Relaxed structures: Fm-3m Al(110) on R-3m NaInS2(10-14)

8 cells of Al(110) on 3 of NaInS2(10-14), with [001] along [20-2-1]; the film is strained by +1.5% and −0.7% in the plane and +0.0% along its normal. The learned potential PET-MAD placed the film on the substrate, for up to three pairs of terminations. DFT then relaxed up to 6 Å on each side of the interface, with the rest of the substrate held and the rest of the film rigid, and the same atoms of each slab alone.

The interface (Al72In21Na21S42), relaxed in r2SCAN+rVV10:
156
Lattice="0 7.9018 0 -11.4229 0 0 0 0 44.8" pbc="T T F"
S -9.515 6.941 7.296
S -5.707 6.941 7.296
S -1.899 6.941 7.296
Na -11.42 4.764 7.456
Na -7.612 4.764 7.456
Na -3.805 4.764 7.456
S -9.521 2.556 7.595
S -5.713 2.556 7.595
S -1.905 2.556 7.595
In -11.42 0.693 7.732
In -7.612 0.693 7.732
In -3.805 0.693 7.732
In -9.519 2.686 10.244
In -5.711 2.686 10.244
In -1.904 2.686 10.244
Na -9.519 6.601 10.205
Na -5.711 6.601 10.205
Na -1.904 6.601 10.205
S -7.615 0.837 10.267
S -3.807 0.837 10.267
S 0 0.837 10.267
S -7.615 4.488 10.336
S -3.808 4.488 10.336
S 0 4.488 10.336
S -9.519 2.686 12.903
S -5.711 2.686 12.903
S -1.904 2.686 12.903
Na -7.615 0.563 13.002
Na -3.808 0.563 13.002
Na 0 0.563 13.002
In -7.615 4.514 13.002
In -3.808 4.514 13.002
In 0 4.514 13.002
S -9.519 6.342 13.101
S -5.711 6.342 13.101
S -1.904 6.342 13.101
S -7.615 4.521 15.643
S -3.808 4.521 15.643
S 0 4.521 15.643
Na -9.519 2.398 15.742
Na -5.711 2.398 15.742
Na -1.904 2.398 15.742
In -9.519 6.348 15.742
In -5.711 6.348 15.742
In -1.904 6.348 15.742
S -7.615 0.275 15.841
S -3.808 0.275 15.841
S 0 0.275 15.841
S -9.519 6.355 18.383
S -5.711 6.355 18.383
S -1.904 6.355 18.383
In -7.615 0.281 18.482
In -3.808 0.281 18.482
In 0 0.281 18.482
Na -7.615 4.232 18.482
Na -3.808 4.232 18.482
Na 0 4.232 18.482
S -9.519 2.109 18.581
S -5.711 2.109 18.581
S -1.904 2.109 18.581
S -7.615 0.278 21.06
S -3.785 0.3 21.125
S -0.022 0.3 21.125
In -9.499 2.136 21.203
In -5.731 2.136 21.203
In -1.904 2.133 21.18
Na -9.514 6.038 21.191
Na -5.716 6.038 21.191
Na -1.904 6.041 21.342
S -7.615 3.926 21.37
S -3.768 3.893 21.495
S -0.04 3.893 21.495
Na -7.615 0.014 23.812
Na -11.35 0.018 23.884
Na -3.88 0.018 23.884
S -9.455 1.983 23.872
S -5.775 1.983 23.873
S -9.454 5.954 23.949
S -5.776 5.954 23.949
In -7.615 4 24.182
In -11.301 3.99 24.274
In -3.928 3.99 24.274
S -1.903 1.84 24.423
S -1.903 6.084 24.502
Al -9.131 6.08 26.246
Al -6.099 6.08 26.247
Al -9.09 2.003 26.256
Al -6.139 2.003 26.257
Al -3.287 2.097 26.424
Al -0.519 2.097 26.424
Al -3.282 6.021 26.492
Al -0.524 6.021 26.492
Al -7.615 4.062 27.35
Al -7.615 0.079 27.538
Al -10.491 0.111 27.636
Al -4.739 0.111 27.636
Al -10.43 4.049 27.612
Al -4.799 4.049 27.612
Al -1.903 0.113 27.809
Al -1.903 4.038 27.821
Al -9.008 2.088 29.096
Al -6.221 2.088 29.096
Al -9.014 6.02 29.103
Al -6.215 6.02 29.103
Al -3.386 2.088 29.213
Al -0.421 2.088 29.213
Al -3.381 6.023 29.24
Al -0.425 6.023 29.24
Al -7.614 0.103 30.544
Al -7.614 4.055 30.529
Al -10.428 0.108 30.577
Al -4.801 0.107 30.577
Al -1.903 0.11 30.59
Al -1.903 4.048 30.588
Al -10.416 4.052 30.573
Al -4.813 4.052 30.573
Al -9.043 2.074 32.053
Al -6.187 2.074 32.053
Al -3.331 2.074 32.053
Al -0.475 2.074 32.053
Al -9.043 6.025 32.053
Al -6.187 6.025 32.053
Al -3.331 6.025 32.053
Al -0.475 6.025 32.053
Al -10.47 0.097 33.484
Al -7.614 0.097 33.484
Al -4.758 0.097 33.484
Al -1.902 0.097 33.484
Al -10.47 4.048 33.484
Al -7.614 4.048 33.484
Al -4.758 4.048 33.484
Al -1.902 4.048 33.484
Al -9.041 2.073 34.855
Al -6.185 2.073 34.855
Al -3.33 2.073 34.855
Al -0.474 2.073 34.855
Al -9.041 6.024 34.855
Al -6.185 6.024 34.855
Al -3.33 6.024 34.855
Al -0.474 6.024 34.855
Al -10.469 0.097 36.318
Al -7.613 0.097 36.318
Al -4.758 0.097 36.318
Al -1.902 0.097 36.318
Al -10.469 4.048 36.318
Al -7.613 4.048 36.318
Al -4.758 4.048 36.318
Al -1.902 4.048 36.318
Al -9.041 2.07 37.63
Al -6.185 2.07 37.63
Al -3.329 2.07 37.63
Al -0.473 2.07 37.63
Al -9.041 6.021 37.63
Al -6.185 6.021 37.63
Al -3.329 6.021 37.63
Al -0.473 6.021 37.63

The strained slab of Fm-3m Al(110) alone (Al72), relaxed in r2SCAN+rVV10:
72
Lattice="0 7.9018 0 -11.4229 0 0 0 0 25.6" pbc="T T F"
Al -9.044 2.114 7.15
Al -6.188 2.114 7.15
Al -3.332 2.114 7.15
Al -0.477 2.114 7.15
Al -9.044 6.065 7.15
Al -6.188 6.065 7.15
Al -3.332 6.065 7.15
Al -0.477 6.065 7.15
Al -10.472 0.139 8.44
Al -7.616 0.139 8.44
Al -4.76 0.139 8.44
Al -1.905 0.139 8.44
Al -10.472 4.09 8.44
Al -7.616 4.09 8.44
Al -4.76 4.09 8.44
Al -1.905 4.09 8.44
Al -9.044 2.114 9.919
Al -6.188 2.114 9.919
Al -3.333 2.114 9.919
Al -0.477 2.114 9.919
Al -9.044 6.065 9.919
Al -6.188 6.065 9.919
Al -3.333 6.065 9.919
Al -0.477 6.065 9.919
Al -10.472 0.139 11.317
Al -7.617 0.139 11.317
Al -4.761 0.139 11.317
Al -1.905 0.139 11.317
Al -10.472 4.09 11.317
Al -7.617 4.09 11.317
Al -4.761 4.09 11.317
Al -1.905 4.09 11.317
Al -9.045 2.115 12.794
Al -6.189 2.115 12.794
Al -3.333 2.115 12.794
Al -0.478 2.115 12.794
Al -9.045 6.066 12.794
Al -6.189 6.066 12.794
Al -3.333 6.066 12.794
Al -0.478 6.066 12.794
Al -10.472 0.138 14.226
Al -7.616 0.138 14.226
Al -4.76 0.138 14.226
Al -1.905 0.138 14.226
Al -10.472 4.089 14.226
Al -7.616 4.089 14.226
Al -4.76 4.089 14.226
Al -1.905 4.089 14.226
Al -9.043 2.114 15.597
Al -6.188 2.114 15.597
Al -3.332 2.114 15.597
Al -0.476 2.114 15.597
Al -9.043 6.064 15.597
Al -6.188 6.064 15.597
Al -3.332 6.064 15.597
Al -0.476 6.064 15.597
Al -10.471 0.138 17.059
Al -7.616 0.138 17.059
Al -4.76 0.138 17.059
Al -1.904 0.138 17.059
Al -10.471 4.089 17.059
Al -7.616 4.089 17.059
Al -4.76 4.089 17.059
Al -1.904 4.089 17.059
Al -9.043 2.111 18.372
Al -6.187 2.111 18.372
Al -3.332 2.111 18.372
Al -0.476 2.111 18.372
Al -9.043 6.062 18.372
Al -6.187 6.062 18.372
Al -3.332 6.062 18.372
Al -0.476 6.062 18.372
